Relaxed crystal structures

Hf2TiO5 (Amm2), relaxed in r2SCAN+U:
{"group": "Amm2", "cell": {"a": 11.369, "b": 3.334, "c": 5.744}, "sites": [["Hf", "4c", 0.2757, 0, 0], ["Ti", "2a", 0, 0, 0.3129], ["O", "2a", 0, 0, 0.6597], ["O", "4c", 0.1913, 0, 0.3334], ["O", "4c", 0.3531, 0, 0.666]]}

Hf2TiO5 (Cmcm), relaxed in r2SCAN+U:
{"group": "Cmcm", "cell": {"a": 3.976, "b": 10.429, "c": 10.598}, "sites": [["Ti", "4c", 0, 0.1916, 0.25], ["Hf", "8f", 0, 0.1364, 0.5664], ["O", "4c", 0, 0.7865, 0.25], ["O", "8f", 0, 0.0478, 0.1117], ["O", "8f", 0, 0.3086, 0.0607]]}

Hf2TiO5 (Cmcm), no spin, relaxed in r2SCAN+U:
{"group": "Cmcm", "cell": {"a": 4.022, "b": 10.223, "c": 10.502}, "sites": [["Ti", "4c", 0, 0.1956, 0.25], ["Hf", "8f", 0, 0.1398, 0.5664], ["O", "4c", 0, 0.7904, 0.25], ["O", "8f", 0, 0.0489, 0.1161], ["O", "8f", 0, 0.3114, 0.0623]]}

Hf2TiO5 (P21/c), relaxed in r2SCAN+U:
{"group": "P2_1/c", "cell": {"a": 13.5, "b": 5.337, "c": 5.21, "beta": 107.98}, "sites": [["Hf", "4e", 0.1079, 0.0433, 0.2534], ["Hf", "4e", 0.2829, 0.9609, 0.9034], ["Ti", "4e", 0.4897, 0.8781, 0.7119], ["O", "4e", 0.0287, 0.347, 0.3426], ["O", "4e", 0.1772, 0.7682, 0.5618], ["O", "4e", 0.2138, 0.2486, 0.599], ["O", "4e", 0.3708, 0.6439, 0.8088], ["O", "4e", 0.4121, 0.132, 0.8874]]}

Hf2TiO5 (P-1), relaxed in r2SCAN+U:
{"group": "P-1", "cell": {"a": 6.044, "b": 5.413, "c": 7.446, "alpha": 89.78, "beta": 108.73, "gamma": 117.36}, "sites": [["Hf", "1a", 0, 0, 0], ["Hf", "1b", 0, 0, 0.5], ["Hf", "2i", 0.7341, 0.3611, 0.272], ["Ti", "2i", 0.7427, 0.374, 0.7798], ["O", "2i", 0.1572, 0.4171, 0.4541], ["O", "2i", 0.15, 0.7419, 0.9366], ["O", "2i", 0.621, 0.6719, 0.8468], ["O", "2i", 0.6366, 0.9798, 0.3497], ["O", "2i", -0.016, 0.8063, 0.2472]]}

Hf2TiO5 (P-1), relaxed in r2SCAN+U:
{"group": "P-1", "cell": {"a": 5.166, "b": 6.266, "c": 6.721, "alpha": 71.32, "beta": 88.37, "gamma": 68.91}, "sites": [["Hf", "2i", 0.2946, 0.3612, 0.1739], ["Hf", "2i", 0.4023, 0.3057, 0.6859], ["Ti", "1a", 0, 0, 0], ["Ti", "1b", 0, 0, 0.5], ["O", "2i", 0.0904, 0.3648, 0.8809], ["O", "2i", 0.1667, 0.2578, 0.4874], ["O", "2i", 0.2743, 0.0188, 0.2303], ["O", "2i", 0.3786, 0.7066, 0.0248], ["O", "2i", 0.397, 0.6537, 0.6088]]}

Hf2TiO5 (C2/m), relaxed in r2SCAN+U:
{"group": "C2/m", "cell": {"a": 10.662, "b": 4.04, "c": 9.811, "beta": 93.63}, "sites": [["Ti", "4i", 0.133, 0, 0.0454], ["Hf", "4i", 0.7848, 0, 0.2452], ["Hf", "4i", 0.0706, 0, 0.3596], ["O", "4i", 0.6894, 0, 0.0582], ["O", "4i", 0.2422, 0, 0.2539], ["O", "4i", 0.614, 0, 0.3497], ["O", "4i", 0.9633, 0, 0.1689], ["O", "4i", 0.8926, 0, 0.4309]]}

Hf2TiO5 (Pbca), relaxed in r2SCAN+U:
{"group": "Pbca", "cell": {"a": 24.944, "b": 5.847, "c": 5.265}, "sites": [["Ti", "8c", 0.0014, 0.1229, 0.7771], ["Hf", "8c", 0.1054, 0.4212, 0.9152], ["Hf", "8c", 0.2016, 0.9207, 0.9147], ["O", "8c", 0.0469, 0.6222, 0.0563], ["O", "8c", 0.0581, 0.1416, 0.0893], ["O", "8c", 0.1483, 0.1364, 0.7475], ["O", "8c", 0.1575, 0.6406, 0.7428], ["O", "8c", 0.2453, 0.6387, 0.0839]]}

Hf2TiO5 (P21/c), relaxed in r2SCAN+U:
{"group": "P2_1/c", "cell": {"a": 25.364, "b": 5.819, "c": 5.305, "beta": 100.06}, "sites": [["Ti", "4e", 0.0554, 0.1172, 0.6337], ["Ti", "4e", 0.0539, 0.6342, 0.5932], ["Hf", "4e", 0.1591, 0.4179, 0.8559], ["Hf", "4e", 0.2549, 0.9189, 0.937], ["Hf", "4e", 0.3514, 0.4178, 0.0192], ["Hf", "4e", 0.4479, 0.9168, 0.1027], ["O", "4e", 0.0047, 0.1243, 0.2543], ["O", "4e", 0.1019, 0.6207, 0.9601], ["O", "4e", 0.1111, 0.1391, -0.0068], ["O", "4e", 0.2018, 0.1354, 0.7248], ["O", "4e", 0.2111, 0.6388, 0.7285], ["O", "4e", 0.2985, 0.638, 0.143], ["O", "4e", 0.3078, 0.1377, 0.1511], ["O", "4e", 0.3949, 0.1373, 0.8823], ["O", "4e", 0.4054, 0.6345, 0.8986], ["O", "4e", 0.4931, 0.6539, 0.3163]]}

Hf2TiO5 (P-1), relaxed in r2SCAN+U:
{"group": "P-1", "cell": {"a": 5.359, "b": 5.374, "c": 23.452, "alpha": 89.71, "beta": 89.98, "gamma": 60.34}, "sites": [["Hf", "2i", 0.0006, 0.0005, 0.409], ["Hf", "2i", 0.0012, 0.9974, 0.0954], ["Hf", "2i", 0.3321, 0.3364, 0.8017], ["Hf", "2i", 0.3333, 0.333, 0.997], ["Hf", "2i", 0.3326, 0.3368, 0.6157], ["Hf", "2i", 0.3346, 0.328, 0.1813], ["Ti", "2i", 0.0038, 0.9996, 0.2836], ["Ti", "2i", 0.3334, 0.329, 0.3036], ["Ti", "2i", 0.3349, 0.3349, 0.4907], ["O", "2i", 0.0072, 0.6619, 0.046], ["O", "2i", 0.0085, 0.6931, 0.6518], ["O", "2i", 0.0128, 0.6735, 0.8542], ["O", "2i", 0.0212, 0.6138, 0.2408], ["O", "2i", 0.0369, 0.3213, 0.5532], ["O", "2i", 0.295, 0.0138, 0.6533], ["O", "2i", 0.3061, 0.7095, 0.3471], ["O", "2i", 0.3144, 0.0164, 0.854], ["O", "2i", 0.3221, 0.6437, 0.5545], ["O", "2i", 0.3302, 0.68, 0.1459], ["O", "2i", 0.332, 0.0044, 0.0461], ["O", "2i", 0.3359, 0.6707, 0.9539], ["O", "2i", 0.36, 0.0121, 0.2402], ["O", "2i", 0.361, 0.9544, 0.4465], ["O", "2i", 0.3739, 0.6462, 0.7586]]}

Hf2TiO5 (Pnma), relaxed in r2SCAN+U:
{"group": "Pnma", "cell": {"a": 10.66, "b": 3.311, "c": 11.74}, "sites": [["Hf", "4c", 0.1509, 0.25, 0.1818], ["Hf", "4c", 0.1367, 0.25, 0.5153], ["Ti", "4c", 0.1471, 0.25, 0.8488], ["O", "4c", 0.4591, 0.25, 0.0709], ["O", "4c", 0.2181, 0.25, 0.0167], ["O", "4c", 0.2185, 0.25, 0.6831], ["O", "4c", 0.4672, 0.25, 0.671], ["O", "4c", 0.2015, 0.25, 0.3493]]}

Hf2TiO5 (P1), relaxed in r2SCAN+U:
{"group": "P1", "cell": {"a": 22.116, "b": 5.825, "c": 5.254, "alpha": 90.34, "beta": 89.64, "gamma": 89.76}, "sites": [["Ti", "1a", 0.002, 0.005, 0.995], ["Ti", "1a", 0.0025, 0.483, 0.9713], ["Ti", "1a", 0, 0.2413, 0.5199], ["Ti", "1a", -0.0039, 0.7497, 0.4548], ["Ti", "1a", 0.1087, 0.005, 0.6397], ["Ti", "1a", 0.1088, 0.4848, 0.6785], ["Ti", "1a", 0.11, 0.2481, 0.1183], ["Hf", "1a", 0.2247, 0.7943, 0.8419], ["Hf", "1a", 0.2243, 0.4671, 0.3332], ["Hf", "1a", 0.3329, 0.2952, 0.8374], ["Hf", "1a", 0.334, 0.9558, 0.3375], ["Hf", "1a", 0.443, 0.7949, 0.8335], ["Hf", "1a", 0.4427, 0.4498, 0.3323], ["Hf", "1a", 0.5522, 0.2937, 0.8301], ["Hf", "1a", 0.5526, 0.9473, 0.3293], ["Hf", "1a", 0.6622, 0.7916, 0.8281], ["Hf", "1a", 0.6618, 0.4455, 0.3271], ["Hf", "1a", 0.7713, 0.2891, 0.8239], ["Hf", "1a", 0.7718, 0.9443, 0.3231], ["Hf", "1a", 0.8807, 0.7869, 0.823], ["Hf", "1a", 0.88, 0.4427, 0.3205], ["O", "1a", 0.0556, 0.012, 0.3124], ["O", "1a", 0.0517, 0.4834, 0.3225], ["O", "1a", 0.0508, 0.7501, 0.7926], ["O", "1a", 0.1614, 1.0127, 0.9551], ["O", "1a", 0.1599, 0.251, 0.4629], ["O", "1a", 0.1708, 0.5079, 0.0045], ["O", "1a", 0.1726, 0.7274, 0.5278], ["O", "1a", 0.2745, 0.5094, 0.6664], ["O", "1a", 0.2745, 0.7379, 0.1701], ["O", "1a", 0.2854, 0.0115, 0.6687], ["O", "1a", 0.285, 0.2365, 0.1689], ["O", "1a", 0.3843, 0.0137, 0.0064], ["O", "1a", 0.3842, 0.2337, 0.5066], ["O", "1a", 0.3946, 0.5131, 0.0027], ["O", "1a", 0.3949, 0.7347, 0.5025], ["O", "1a", 0.4936, 0.511, 0.6596], ["O", "1a", 0.4938, 0.7303, 0.1596], ["O", "1a", 0.5045, 0.01, 0.6627], ["O", "1a", 0.5043, 0.2311, 0.1628], ["O", "1a", 0.6034, 0.0106, 0.0006], ["O", "1a", 0.6032, 0.2299, 0.5007], ["O", "1a", 0.6139, 0.5096, -0.0031], ["O", "1a", 0.614, 0.7305, 0.4971], ["O", "1a", 0.7128, 0.5075, 0.6536], ["O", "1a", 0.713, 0.7267, 0.1537], ["O", "1a", 0.7236, 0.006, 0.6571], ["O", "1a", 0.7234, 0.2276, 0.1571], ["O", "1a", 0.8228, 0.008, -0.0039], ["O", "1a", 0.8224, 0.2261, 0.4956], ["O", "1a", 0.8331, 0.5037, -0.0115], ["O", "1a", 0.8336, 0.7299, 0.4881], ["O", "1a", 0.9366, 0.5044, 0.6435], ["O", "1a", 0.9365, 0.7273, 0.1386], ["O", "1a", 0.9453, 0.9932, 0.6727], ["O", "1a", 0.9468, 0.2474, 0.174]]}

Hf2TiO5 (P1), relaxed in r2SCAN+U:
{"group": "P1", "cell": {"a": 22.125, "b": 5.888, "c": 5.286, "alpha": 90.23, "beta": 89.27, "gamma": 89.74}, "sites": [["Ti", "1a", 0.002, 0.005, 0.995], ["Ti", "1a", 0.008, 0.5065, 0.9616], ["Ti", "1a", 0.0037, 0.2571, 0.4971], ["Ti", "1a", 0.0014, 0.7802, 0.4399], ["Ti", "1a", 0.1194, 0.0217, 0.6263], ["Ti", "1a", 0.1163, 0.5211, 0.6522], ["Ti", "1a", 0.1212, 0.2729, 0.1152], ["Hf", "1a", 0.2337, 0.8093, 0.8427], ["Hf", "1a", 0.2354, 0.4823, 0.3282], ["Hf", "1a", 0.3415, 0.3085, 0.8277], ["Hf", "1a", 0.3429, 0.9749, 0.3312], ["Hf", "1a", 0.4505, 0.8077, 0.8231], ["Hf", "1a", 0.4506, 0.4693, 0.3215], ["Hf", "1a", 0.5588, 0.306, 0.8163], ["Hf", "1a", 0.5591, 0.9666, 0.3161], ["Hf", "1a", 0.6675, 0.8038, 0.8114], ["Hf", "1a", 0.6672, 0.4647, 0.311], ["Hf", "1a", 0.7757, 0.3013, 0.8047], ["Hf", "1a", 0.7757, 0.9636, 0.3034], ["Hf", "1a", 0.8833, 0.8021, 0.7943], ["Hf", "1a", 0.8831, 0.4587, 0.296], ["O", "1a", 0.0623, 0.0339, 0.2994], ["O", "1a", 0.0596, 0.502, 0.3185], ["O", "1a", 0.0553, 0.7845, 0.7656], ["O", "1a", 0.1709, 1.0334, 0.9411], ["O", "1a", 0.1694, 0.2743, 0.4524], ["O", "1a", 0.1823, 0.5338, 0.0072], ["O", "1a", 0.1806, 0.7409, 0.5276], ["O", "1a", 0.2837, 0.5272, 0.6622], ["O", "1a", 0.2829, 0.7599, 0.1688], ["O", "1a", 0.294, 0.0276, 0.6619], ["O", "1a", 0.2942, 0.2543, 0.1618], ["O", "1a", 0.3922, 0.0272, -0.0046], ["O", "1a", 0.3923, 0.2521, 0.4955], ["O", "1a", 0.4022, 0.5272, -0.0069], ["O", "1a", 0.4028, 0.7522, 0.4927], ["O", "1a", 0.5005, 0.5248, 0.6494], ["O", "1a", 0.5007, 0.7486, 0.1494], ["O", "1a", 0.511, 0.0242, 0.651], ["O", "1a", 0.5109, 0.2491, 0.1511], ["O", "1a", 0.609, 0.0238, -0.0158], ["O", "1a", 0.6089, 0.2475, 0.4842], ["O", "1a", 0.6193, 0.523, -0.0188], ["O", "1a", 0.6194, 0.7479, 0.4813], ["O", "1a", 0.7175, 0.5214, 0.6374], ["O", "1a", 0.7175, 0.7446, 0.1374], ["O", "1a", 0.7279, 0.02, 0.6402], ["O", "1a", 0.7278, 0.2462, 0.1403], ["O", "1a", 0.8259, 0.0214, -0.0248], ["O", "1a", 0.8261, 0.2424, 0.4749], ["O", "1a", 0.8371, 0.5159, -0.0357], ["O", "1a", 0.8369, 0.7469, 0.4628], ["O", "1a", 0.9409, 0.5363, 0.6054], ["O", "1a", 0.9398, 0.7323, 0.1066], ["O", "1a", 0.9474, 1.014, 0.6726], ["O", "1a", 0.9505, 0.2637, 0.1674]]}

Hf2TiO5 (Pca21), relaxed in r2SCAN+U:
{"group": "Pca2_1", "cell": {"a": 5.733, "b": 25.429, "c": 5.147}, "sites": [["Hf", "4a", 0.0714, 0.1602, 0], ["Hf", "4a", 0.0693, 0.7431, 0.0022], ["Hf", "4a", 0.0681, 0.3541, 0.0013], ["Hf", "4a", 0.0679, 0.5486, 0.0015], ["Ti", "4a", 0.1187, 0.0554, 0.341], ["Ti", "4a", 0.1275, 0.945, 0.3305], ["O", "4a", 0.1261, 0.0005, 0.6661], ["O", "4a", 0.1305, 0.8951, 0.6594], ["O", "4a", 0.1394, 0.1111, 0.6787], ["O", "4a", 0.1426, 0.2032, 0.3316], ["O", "4a", 0.1454, 0.398, 0.3288], ["O", "4a", 0.1454, 0.5925, 0.3289], ["O", "4a", 0.1454, 0.6991, 0.6745], ["O", "4a", 0.1455, 0.5047, 0.6742], ["O", "4a", 0.1455, 0.3101, 0.6743], ["O", "4a", 0.1441, 0.7869, 0.33]]}

Hf2TiO5 (Pca21), relaxed in r2SCAN+U:
{"group": "Pca2_1", "cell": {"a": 5.755, "b": 12.706, "c": 5.157}, "sites": [["Hf", "4a", 0.0716, 0.2103, 0], ["Hf", "4a", 0.0706, 0.5969, 0.0012], ["Ti", "4a", 0.1239, 0.0003, 0.3309], ["O", "4a", 0.1291, 0.9009, 0.66], ["O", "4a", 0.1384, 0.1129, 0.6761], ["O", "4a", 0.1425, 0.2962, 0.3311], ["O", "4a", 0.1441, 0.6845, 0.3292], ["O", "4a", 0.1444, 0.5093, 0.6729]]}
